Relaxed structures: Fd-3m Ca2Nb2O7(110) on Pnma GeS(001)

1 cell of Ca2Nb2O7(110) on 2 of GeS(001), with [1-10] along [010]; the film is strained by +1.0% and −2.2% in the plane and +0.3% along its normal. The learned potential PET-MAD placed the film on the substrate, for up to three pairs of terminations. DFT then relaxed up to 6 Å on each side of the interface, with the rest of the substrate held and the rest of the film rigid, and the same atoms of each slab alone.

The interface (20 Ca, 40 Ge, 20 Nb, 70 O and 40 S atoms), relaxed in r2SCAN+rVV10:
190
Lattice="7.2042 0 0 0 10.5188 0 0 0 56" pbc="T T F"
Ge 2.708 0.469 7.19
Ge 6.31 0.469 7.19
S 0.908 1.477 8.46
S 4.51 1.477 8.46
S 2.705 8.924 8.474
S 6.307 8.924 8.474
Ge 0.899 3.919 8.949
Ge 4.501 3.919 8.949
Ge 0.903 9.251 10.069
Ge 4.505 9.251 10.069
S 2.7 3.632 10.527
S 6.302 3.632 10.527
S 0.902 6.888 10.652
S 4.505 6.888 10.652
Ge 2.708 1.262 11.256
Ge 6.31 1.262 11.256
Ge 2.705 6.58 12.244
Ge 6.307 6.58 12.244
S 0.909 1.608 12.843
S 4.511 1.608 12.843
S 2.702 8.924 12.952
S 6.304 8.924 12.952
Ge 0.9 3.96 13.5
Ge 4.503 3.96 13.5
Ge 0.9 9.219 14.547
Ge 4.503 9.219 14.547
S 2.702 3.664 15.096
S 6.304 3.664 15.096
S 0.9 6.854 15.156
S 4.503 6.854 15.156
Ge 2.702 1.299 15.705
Ge 6.304 1.299 15.705
Ge 2.702 6.559 16.752
Ge 6.304 6.559 16.752
S 0.9 1.595 17.3
S 4.503 1.595 17.3
S 2.702 8.924 17.361
S 6.304 8.924 17.361
Ge 0.9 3.96 17.91
Ge 4.503 3.96 17.91
Ge 0.9 9.219 18.956
Ge 4.503 9.219 18.956
S 2.702 3.664 19.505
S 6.304 3.664 19.505
S 0.9 6.854 19.566
S 4.503 6.854 19.566
Ge 2.702 1.299 20.114
Ge 6.304 1.299 20.114
Ge 2.702 6.559 21.161
Ge 6.304 6.559 21.161
S 0.9 1.595 21.71
S 4.503 1.595 21.71
S 2.702 8.924 21.77
S 6.304 8.924 21.77
Ge 0.9 3.96 22.319
Ge 4.503 3.96 22.319
Ge 0.9 9.219 23.366
Ge 4.503 9.219 23.366
S 2.703 3.707 23.932
S 6.304 3.704 23.934
S 4.498 6.831 23.937
S 0.896 6.843 23.971
Ge 2.704 1.407 24.764
Ge 6.318 1.41 24.799
Ge 6.284 6.441 25.5
Ge 2.711 6.468 25.541
S 2.723 8.934 26.038
S 6.258 8.92 26.091
S 0.931 1.75 26.377
S 4.493 1.721 26.386
Ge 4.551 4.103 27.047
Ge 0.862 4.185 27.015
Ge 0.903 9.026 27.56
Ge 4.466 8.989 27.619
S 0.769 6.795 28.118
S 4.53 6.79 28.177
S 6.346 3.699 28.638
S 2.676 4.016 28.699
Ge 2.619 6.279 29.362
O 3.069 1.168 29.61
O 6.103 1.023 29.75
Nb 4.538 0.131 29.91
Ca 1.024 10.491 30.092
O 5.822 8.98 30.36
O 3.117 9.1 30.431
Ge 6.189 5.056 30.646
Ca 2.689 2.645 31.466
O 4.959 4.013 31.5
O 0.888 8.056 31.472
O 0.609 4.306 31.652
Nb 6.202 7.836 31.724
O 4.473 6.966 31.845
Nb 2.773 7.848 31.76
O 4.497 0.587 31.85
O 1.087 1.16 31.894
Ca 6.373 2.232 31.917
O 2.31 6.315 33.09
O 6.671 6.35 33.186
O 3.028 9.04 33.242
O 5.985 9.025 33.184
Nb 0.873 5.104 33.415
Ca 4.488 5.157 33.598
Nb 4.505 10.391 33.67
Ca 0.977 10.449 33.794
O 2.349 3.693 33.868
O 5.94 1.113 34.049
O 6.711 3.719 34.024
O 3.145 1.093 34.145
Nb 2.673 2.549 35.424
O 4.501 3.233 35.434
O 0.921 5.725 35.42
O 4.501 6.382 35.428
Ca 6.333 7.679 35.443
O 0.91 1.734 35.461
Nb 6.308 2.531 35.464
Ca 2.683 7.681 35.48
O 0.909 9.032 35.487
O 4.541 9.588 35.456
O 3.113 1.177 36.858
O 5.904 1.18 36.856
O 2.302 3.8 36.862
O 6.714 3.804 36.858
Nb 0.907 5.12 37.286
Ca 4.508 5.123 37.286
Ca 0.907 10.378 37.287
Nb 4.51 10.381 37.284
O 2.301 6.44 37.713
O 6.716 6.438 37.712
O 3.113 9.064 37.712
O 5.905 9.061 37.71
O 4.512 0.576 39.133
O 0.907 1.162 39.132
Ca 2.71 2.49 39.134
Ca 6.308 2.491 39.13
O 4.509 3.82 39.132
O 0.905 4.404 39.132
O 4.508 7.006 39.129
Nb 6.309 7.75 39.132
Nb 2.707 7.753 39.131
O 0.905 8.497 39.135
O 2.302 6.439 40.55
O 6.715 6.437 40.552
O 3.112 9.064 40.552
O 5.904 9.059 40.556
Nb 0.908 5.122 40.978
Ca 4.51 5.119 40.98
Ca 0.906 10.382 40.98
Nb 4.51 10.379 40.98
O 3.114 1.179 41.406
O 5.903 1.18 41.407
O 2.303 3.802 41.404
O 6.715 3.805 41.405
O 0.906 1.746 42.822
Nb 2.707 2.49 42.826
Nb 6.31 2.494 42.825
O 4.507 3.237 42.829
O 0.91 5.835 42.826
O 4.51 6.421 42.826
Ca 6.312 7.749 42.828
Ca 2.706 7.75 42.824
O 0.907 9.08 42.826
O 4.508 9.664 42.826
O 3.08 1.099 44.248
O 5.936 1.101 44.244
O 2.292 3.735 44.227
O 6.724 3.734 44.229
Ca 0.906 10.496 44.519
Nb 4.51 10.457 44.583
Ca 4.508 5.055 44.729
Nb 0.909 5.018 44.905
O 3.043 9.038 45.095
O 5.972 9.036 45.092
O 2.337 6.331 45.26
O 6.684 6.334 45.256
O 4.504 3.529 46.297
O 4.517 0.537 46.463
O 0.903 0.982 46.488
O 0.905 4.145 46.504
Nb 2.799 7.831 46.482
Nb 6.217 7.831 46.48
Ca 2.662 2.487 46.581
Ca 6.347 2.489 46.57
O 4.511 6.925 46.66
O 0.909 7.952 46.945
O 3.15 8.913 47.992
O 5.876 8.918 47.989
Ca 0.902 10.316 48.244
Nb 4.509 0.022 48.269
O 3.01 0.939 48.773
O 5.999 0.938 48.792

The strained slab of Fd-3m Ca2Nb2O7(110) alone (20 Ca, 20 Nb and 70 O atoms), relaxed in r2SCAN+rVV10:
110
Lattice="7.2042 0 0 0 10.5188 0 0 0 33.6" pbc="T T F"
O 3.005 0.941 7.141
O 5.987 0.939 7.136
Nb 4.497 0.027 7.656
Ca 0.893 10.317 7.658
O 3.133 8.916 7.927
O 5.862 8.918 7.93
O 0.895 7.904 8.953
O 4.497 6.946 9.29
O 0.894 0.932 9.443
Ca 2.682 2.426 9.36
Ca 6.311 2.427 9.366
O 0.896 4.127 9.365
Nb 2.783 7.848 9.433
Nb 6.212 7.847 9.434
O 4.498 0.535 9.46
O 4.496 3.521 9.597
O 2.324 6.335 10.678
O 6.671 6.335 10.678
O 3.006 9.056 10.807
O 5.988 9.056 10.808
Nb 0.896 5.026 10.932
Ca 4.496 5.066 11.116
Ca 0.894 10.469 11.44
Nb 4.497 10.475 11.371
O 3.08 1.129 11.691
O 5.913 1.13 11.69
O 2.28 3.757 11.675
O 6.713 3.757 11.672
O 0.894 1.72 13.107
Nb 2.664 2.574 13.109
Nb 6.325 2.579 13.108
O 4.496 3.191 13.093
O 0.896 5.777 13.098
O 4.497 6.369 13.055
Ca 2.639 7.604 13.109
Ca 6.355 7.603 13.111
O 0.895 9.026 13.124
O 4.497 9.604 13.07
O 3.101 1.197 14.505
O 5.893 1.2 14.504
O 2.29 3.82 14.51
O 6.703 3.824 14.506
Nb 0.896 5.14 14.934
Ca 4.496 5.143 14.933
Ca 0.896 10.398 14.934
Nb 4.499 10.401 14.931
O 2.289 6.46 15.361
O 6.704 6.458 15.36
O 3.102 9.084 15.359
O 5.893 9.081 15.357
O 4.501 0.596 16.78
O 0.896 1.182 16.78
Ca 2.699 2.51 16.782
Ca 6.297 2.511 16.777
O 4.497 3.84 16.78
O 0.894 4.424 16.779
O 4.497 7.026 16.776
Nb 2.696 7.773 16.779
Nb 6.297 7.769 16.78
O 0.893 8.517 16.782
O 2.291 6.459 18.198
O 6.703 6.457 18.199
O 3.101 9.084 18.2
O 5.892 9.079 18.203
Nb 0.897 5.142 18.625
Ca 4.498 5.139 18.628
Ca 0.894 10.402 18.627
Nb 4.498 10.399 18.628
O 3.102 1.198 19.054
O 5.891 1.2 19.055
O 2.291 3.822 19.051
O 6.704 3.824 19.053
O 0.895 1.766 20.47
Nb 2.695 2.51 20.473
Nb 6.298 2.514 20.472
O 4.495 3.257 20.476
O 0.898 5.855 20.474
O 4.498 6.441 20.474
Ca 2.695 7.77 20.471
Ca 6.301 7.769 20.475
O 0.895 9.1 20.474
O 4.496 9.684 20.473
O 3.069 1.119 21.895
O 5.924 1.121 21.891
O 2.28 3.754 21.874
O 6.712 3.754 21.876
Ca 0.894 10.516 22.166
Nb 4.498 10.477 22.23
Ca 4.497 5.074 22.376
Nb 0.897 5.038 22.552
O 3.031 9.058 22.742
O 5.96 9.056 22.739
O 2.325 6.351 22.908
O 6.673 6.354 22.903
O 4.493 3.549 23.945
O 4.505 0.556 24.111
O 0.891 1.002 24.135
Nb 2.788 7.851 24.129
Nb 6.205 7.851 24.128
Ca 2.651 2.507 24.229
Ca 6.335 2.509 24.218
O 0.893 4.165 24.152
O 4.499 6.945 24.307
O 0.897 7.972 24.593
O 3.138 8.933 25.639
O 5.864 8.938 25.636
Nb 4.497 0.042 25.917
Ca 0.89 10.336 25.892
O 2.999 0.959 26.42
O 5.987 0.958 26.44
